Relaxed structures: P63/mmc Mg(0001) on R-3m KPrO2(0001)

8 cells of Mg(0001) on 6 of KPrO2(0001), with [11-20] along [1-100]; the film is strained by +0.5% and +0.5% in the plane and −0.1% along its normal. The learned potential PET-MAD placed the film on the substrate, for up to three pairs of terminations. DFT then relaxed up to 6 Å on each side of the interface, with the rest of the substrate held and the rest of the film rigid, and the same atoms of each slab alone.

The interface (K18Mg40O36Pr18), relaxed in r2SCAN+rVV10:
112
Lattice="-5.4706 -3.1584 0 5.4706 -9.4753 0 0 0 46.08" pbc="T T F"
K 1.65 -9.577 6.96
K -0.173 -6.418 6.96
K -1.997 -3.26 6.96
O 3.535 -10.591 8.54
O 1.712 -7.433 8.54
O -0.112 -4.274 8.54
O 0.055 -10.495 8.736
O -1.768 -7.336 8.736
O -3.592 -4.178 8.736
Pr 3.647 -8.419 9.693
Pr 1.824 -5.26 9.693
Pr 0 -2.102 9.693
Pr 1.808 -11.586 9.951
Pr -0.015 -8.428 9.951
Pr -1.839 -5.269 9.951
O 3.584 -6.353 11.022
O 1.761 -3.195 11.022
O -0.063 -0.036 11.022
O 1.864 -9.45 11.108
O 0.04 -6.291 11.108
O -1.783 -3.133 11.108
K 0 -10.528 12.934
K -1.823 -7.37 12.934
K 1.823 -7.37 12.934
K -3.647 -4.211 12.934
K 0 -4.211 12.934
K -1.824 -1.053 12.934
O 0 -8.422 14.822
O 3.647 -8.422 14.822
O -1.823 -5.264 14.822
O 1.823 -5.264 14.822
O -3.647 -2.106 14.822
O 0 -2.106 14.822
Pr 1.823 -9.475 16.037
Pr 0 -6.317 16.037
Pr 3.647 -6.317 16.037
Pr -1.823 -3.158 16.037
Pr 1.823 -3.158 16.037
Pr 0 0 16.037
O 0 -10.528 17.252
O -1.823 -7.37 17.252
O 1.823 -7.37 17.252
O -3.647 -4.211 17.252
O 0 -4.211 17.252
O -1.824 -1.053 17.252
K 0 -8.422 19.14
K 3.647 -8.422 19.14
K -1.823 -5.264 19.14
K 1.823 -5.264 19.14
K -3.647 -2.106 19.14
K 0 -2.106 19.14
O 1.778 -9.501 20.962
O -0.046 -6.343 20.961
O -1.869 -3.184 20.962
O -1.756 -9.436 21.063
O -3.579 -6.277 21.062
O -5.403 -3.119 21.063
Pr 1.835 -7.363 22.118
Pr 0.012 -4.204 22.117
Pr -1.812 -1.046 22.119
Pr -0.007 -10.532 22.372
Pr -1.831 -7.373 22.372
Pr -3.654 -4.215 22.373
O 3.575 -8.463 23.323
O 1.752 -5.305 23.322
O -0.071 -2.147 23.323
O 0.12 -8.353 23.5
O -1.703 -5.194 23.499
O -3.527 -2.036 23.5
K 1.985 -9.378 25.106
K 0.164 -6.22 25.106
K -1.656 -3.064 25.105
Mg -1.744 -9.262 28.673
Mg -1.745 -6.099 28.748
Mg -4.481 -4.523 28.693
Mg 0.994 -10.847 28.755
Mg 3.731 -9.267 28.76
Mg 0.995 -7.688 28.795
Mg 0.989 -4.521 28.754
Mg -1.743 -2.946 28.834
Mg -0.846 -10.816 31.365
Mg 1.896 -9.25 31.39
Mg -0.846 -7.668 31.373
Mg -3.58 -6.081 31.366
Mg 1.898 -6.085 31.375
Mg -0.837 -4.515 31.397
Mg -3.583 -2.93 31.385
Mg -0.837 -1.345 31.387
Mg 0.989 -10.835 33.957
Mg -1.747 -9.256 33.957
Mg 3.724 -9.256 33.957
Mg 0.989 -7.676 33.957
Mg -1.747 -6.097 33.957
Mg -4.482 -4.518 33.957
Mg 0.989 -4.518 33.957
Mg -1.747 -2.939 33.957
Mg -0.835 -10.838 36.547
Mg 1.901 -9.259 36.547
Mg -0.835 -7.68 36.547
Mg -3.57 -6.101 36.547
Mg 1.901 -6.101 36.547
Mg -0.835 -4.521 36.547
Mg -3.57 -2.942 36.547
Mg -0.835 -1.363 36.547
Mg 0.989 -10.835 39.158
Mg -1.746 -9.256 39.158
Mg 3.724 -9.256 39.158
Mg 0.989 -7.676 39.158
Mg -1.746 -6.097 39.158
Mg -4.481 -4.518 39.158
Mg 0.989 -4.518 39.158
Mg -1.746 -2.939 39.158

The strained slab of P63/mmc Mg(0001) alone (Mg40), relaxed in r2SCAN+rVV10:
40
Lattice="-5.4706 -3.1584 0 5.4706 -9.4753 0 0 0 24" pbc="T T F"
Mg 0.979 -10.829 6.802
Mg -1.757 -9.248 6.803
Mg 3.714 -9.248 6.802
Mg 0.98 -7.67 6.803
Mg -1.757 -6.091 6.801
Mg -4.492 -4.51 6.801
Mg 0.979 -4.512 6.803
Mg -1.755 -2.932 6.805
Mg -0.846 -10.83 9.412
Mg 1.892 -9.252 9.412
Mg -0.845 -7.673 9.412
Mg -3.581 -6.092 9.411
Mg 1.891 -6.094 9.412
Mg -0.844 -4.515 9.413
Mg -3.581 -2.934 9.412
Mg -0.844 -1.355 9.412
Mg 0.98 -10.829 11.998
Mg -1.755 -9.25 11.998
Mg 3.715 -9.25 11.998
Mg 0.98 -7.67 11.998
Mg -1.755 -6.091 11.998
Mg -4.491 -4.512 11.998
Mg 0.98 -4.512 11.998
Mg -1.755 -2.933 11.998
Mg -0.843 -10.832 14.589
Mg 1.892 -9.253 14.589
Mg -0.843 -7.674 14.589
Mg -3.579 -6.095 14.589
Mg 1.892 -6.095 14.589
Mg -0.843 -4.515 14.589
Mg -3.579 -2.936 14.589
Mg -0.843 -1.357 14.589
Mg 0.98 -10.829 17.199
Mg -1.755 -9.25 17.199
Mg 3.716 -9.25 17.199
Mg 0.98 -7.67 17.199
Mg -1.755 -6.091 17.199
Mg -4.49 -4.512 17.199
Mg 0.98 -4.512 17.199
Mg -1.755 -2.933 17.199
